Relaxed structures from a DFT study of a Si dangling bond (backed by three O) near the interface of nitrided SiO2 on Si(001)

They can include metastable forms and reference structures, such as a clean host or a free molecule. Learned potentials proposed many of the starting structures, and made any amorphous part.

A reaction's end (H6N9O79Si169, net moment 1 μB), relaxed in HSE06:
263
Lattice="12.1738 0 0 0 12.1738 0 0.1774 0.0424 29.7856" pbc="T T T"
O 0.731 5.753 0.166
O 4.874 9.833 0.194
O 7.209 2.589 0.343
Si 10.699 11.73 0.349
Si 1.61 0.297 0.382
Si 8.756 3.045 0.582
Si 4.018 5.376 0.583
Si 10.766 7.886 0.623
Si 6.367 10.358 0.63
Si 5.776 1.909 0.686
O 1.284 3.4 0.669
Si 8.493 6.99 0.746
Si 3.423 9.271 0.732
Si 0.066 6.338 1.584
Si 9.788 1.257 1.755
Si 1.406 2.203 1.775
Si 10.938 9.883 1.829
Si 4.85 3.658 1.925
Si 8.607 4.962 1.908
Si 3.75 7.287 1.898
Si 7.348 8.636 1.921
Si 6.1 0.03 2.019
Si 2.416 10.931 1.969
Si 11.637 1.839 3.122
Si 10.554 5.44 3.109
Si 1.833 6.755 3.144
Si 8.022 0.612 3.233
Si 6.733 4.321 3.215
Si 3.076 2.966 3.272
Si 5.554 7.913 3.258
Si 9.162 9.284 3.26
Si 0.595 10.302 3.258
Si 4.233 11.637 3.31
Si 0.033 0.022 4.544
Si 7.375 2.471 4.546
Si 11.051 3.648 4.538
Si 2.425 4.881 4.5
Si 9.852 7.327 4.457
Si 6.143 6.102 4.616
Si 1.247 8.506 4.601
Si 4.893 9.757 4.579
Si 3.697 1.239 4.703
Si 8.572 11.024 4.675
Si 9.202 3.078 5.901
Si 0.658 4.275 5.925
Si 4.264 5.485 5.893
Si 8.022 6.72 5.879
Si 11.596 7.917 5.93
Si 3.084 9.131 5.938
Si 1.832 0.616 5.966
Si 5.571 1.856 5.96
Si 6.716 10.376 5.95
Si 10.426 11.609 5.971
Si 6.136 0.02 7.316
Si 9.801 1.266 7.293
Si 1.257 2.466 7.301
Si 4.911 3.686 7.284
Si 8.596 4.906 7.27
Si 12.215 6.099 7.286
Si 3.687 7.299 7.285
Si 7.369 8.53 7.263
Si 11.014 9.75 7.296
Si 2.468 10.953 7.295
Si 7.98 0.625 8.642
Si 6.747 4.311 8.626
Si 5.533 7.911 8.623
Si 9.177 9.147 8.641
Si 4.296 11.576 8.647
Si 11.614 1.866 8.662
Si 3.089 3.067 8.652
Si 10.403 5.512 8.653
Si 1.865 6.704 8.654
Si 0.665 10.333 8.663
Si 3.679 1.228 9.992
Si 7.363 2.466 9.963
Si 11.025 3.702 10.008
Si 2.502 4.898 10.027
Si 6.145 6.119 10.024
Si 9.782 7.331 10.021
Si 1.256 8.509 10.038
Si 4.897 9.731 9.988
Si 8.572 10.966 9.999
Si 12.231 12.183 9.98
Si 5.525 1.851 11.295
Si 9.187 3.093 11.32
Si 6.726 10.342 11.329
Si 10.419 11.565 11.331
Si 1.866 0.601 11.363
Si 0.677 4.284 11.381
Si 4.321 5.539 11.405
Si 7.967 6.717 11.397
Si 11.595 7.927 11.403
Si 3.081 9.122 11.39
Si 9.835 1.257 12.612
Si 6.077 12.18 12.628
Si 1.307 2.44 12.709
Si 4.982 3.672 12.675
Si 8.583 4.87 12.743
Si 7.335 8.551 12.74
Si 2.418 10.935 12.743
Si 12.212 6.091 12.753
Si 3.705 7.355 12.825
Si 10.993 9.774 12.754
Si 7.958 0.657 13.84
Si 11.643 1.812 14.031
Si 3.185 3.05 14.011
Si 4.265 11.553 14.029
Si 6.766 4.247 14.106
Si 10.412 5.415 14.122
Si 1.821 6.733 14.141
Si 9.156 9.178 14.089
Si 5.563 7.975 14.189
Si 0.607 10.351 14.186
Si 7.405 2.351 15.345
Si 8.528 11.129 15.289
Si 3.751 1.22 15.371
Si 2.517 4.838 15.356
Si 9.784 7.29 15.37
Si 12.184 0.049 15.516
Si 11.037 3.56 15.479
Si 6.158 6.046 15.487
Si 4.955 9.877 15.54
Si 1.173 8.523 15.593
Si 5.754 1.268 16.603
Si 1.86 0.913 16.731
Si 9.359 2.401 16.659
Si 0.875 3.861 16.695
Si 4.162 5.824 16.713
Si 7.925 6.97 16.715
Si 6.62 11.212 16.672
Si 10.111 12.175 16.676
Si 3.181 8.894 16.799
Si 11.368 8.08 16.879
H 10.787 9.452 16.931
O 3.7 7.36 17.007
O 7.242 8.482 17.004
O 1.386 2.4 17.264
H 5.58 1.826 17.97
O 0.72 4.882 17.952
O 2.32 12.149 17.998
O 9.014 3.2 18.092
O 4.22 5.175 18.21
N 9.962 11.344 18.226
N 7.186 10.796 18.331
N 3.007 9.49 18.442
O 0.417 10.47 18.389
Si 7.037 9.094 18.505
Si 1.955 10.798 18.82
Si 8.404 6.677 19.011
O 5.563 8.735 19.019
Si 8.47 11.661 19.073
Si 11.177 7.463 19.233
Si 11.191 10.574 19.196
O 8.186 1.086 19.268
O 8.123 8.268 19.401
Si 8.371 2.686 19.492
Si 0.831 5.221 19.525
O 7.148 5.823 19.54
Si 4.071 8.742 19.605
Si 3.803 5.596 19.725
N 9.943 6.198 19.665
O 0.413 6.786 19.71
O 6.898 3.276 19.873
O 3.712 7.198 19.942
N 10.954 9.016 20.042
O 2.333 4.99 20.067
O 11.875 4.336 20.272
O 1.98 11.041 20.416
O 11.329 11.695 20.38
Si 6.539 4.718 20.536
O 8.752 11.14 20.584
Si 10.358 4.782 20.686
O 4.942 4.92 20.661
N 9.38 3.291 20.78
O 4.053 9.628 20.966
Si 10.069 11.672 21.399
Si 2.941 10.598 21.638
Si 10.754 9.035 21.782
O 7.319 4.975 21.935
O 9.796 0.893 22.056
O 10.48 5.297 22.235
Si 9.301 2.396 22.298
O 9.492 8.169 22.288
O 3.501 11.964 22.287
O 10.457 10.506 22.416
O 12.103 8.56 22.543
O 2.216 9.752 22.794
O 7.85 2.236 23.044
O 5.848 0.517 23.09
O 10.39 2.981 23.317
Si 7.044 5.647 23.377
Si 10.995 4.46 23.533
O 5.448 5.55 23.469
O 7.449 7.209 23.509
Si 4.312 0.324 23.564
O 0.43 4.376 23.615
Si 0.975 9.17 23.621
Si 8.75 8.159 23.737
H 11.58 6.732 23.777
Si 6.987 1.231 23.995
O 2.901 5.246 24.001
O 3.849 1.768 24.168
O 8.392 9.642 24.314
O 7.782 4.786 24.535
O 0.372 10.335 24.548
O 7.908 0.067 24.582
Si 4.374 5.437 24.637
O 1.418 7.977 24.614
Si 1.578 4.639 24.709
H 9.63 7.515 24.708
O 4.16 11.396 24.741
O 10.361 4.97 24.926
O 10.275 11.446 25.094
O 6.18 1.959 25.238
Si 8.724 10.991 25.165
Si 4.625 2.463 25.442
O 4.666 4.084 25.477
O 4.529 6.787 25.512
O 1.897 3.315 25.566
Si 8.952 4.624 25.648
Si 11.655 10.931 25.742
O 1.101 5.675 25.827
O 5.354 9.394 25.902
Si 0.892 7.242 25.958
Si 4.351 10.657 26.148
O 9.006 3.136 26.283
O 11.501 7.422 26.268
Si 5.264 7.867 26.472
O 0.328 12.063 26.51
O 2.977 10.002 26.719
O 8.361 10.768 26.723
O 8.7 5.654 26.845
O 6.74 7.373 26.822
N 3.778 2.064 26.913
O 11.267 9.866 26.884
Si 2.29 2.944 27.092
O 1.7 7.778 27.235
O 9.219 8.19 27.273
Si 10.814 8.403 27.342
O 4.829 11.757 27.254
O 10.791 1.516 27.497
Si 8.148 7.007 27.499
Si 9.378 2.27 27.609
O 1.151 2.024 27.731
Si 2.868 8.738 27.737
Si 12.231 0.86 27.777
H 7.263 1.335 27.816
O 4.293 7.955 27.766
N 8.229 1.044 27.882
Si 4.203 0.858 28.059
O 2.326 4.244 28.08
Si 8.445 11.546 28.141
O 11.337 8.122 28.828
O 9.519 3.313 28.858
O 9.87 11.333 28.909
O 2.942 0.438 28.988
O 5.342 1.478 29.027
O 7.951 6.78 29.072
O 7.31 10.845 29.055
H 5.097 5.623 29.207
O 2.573 9.184 29.246
N 0.206 0.126 29.361
Si 2.077 4.692 29.636
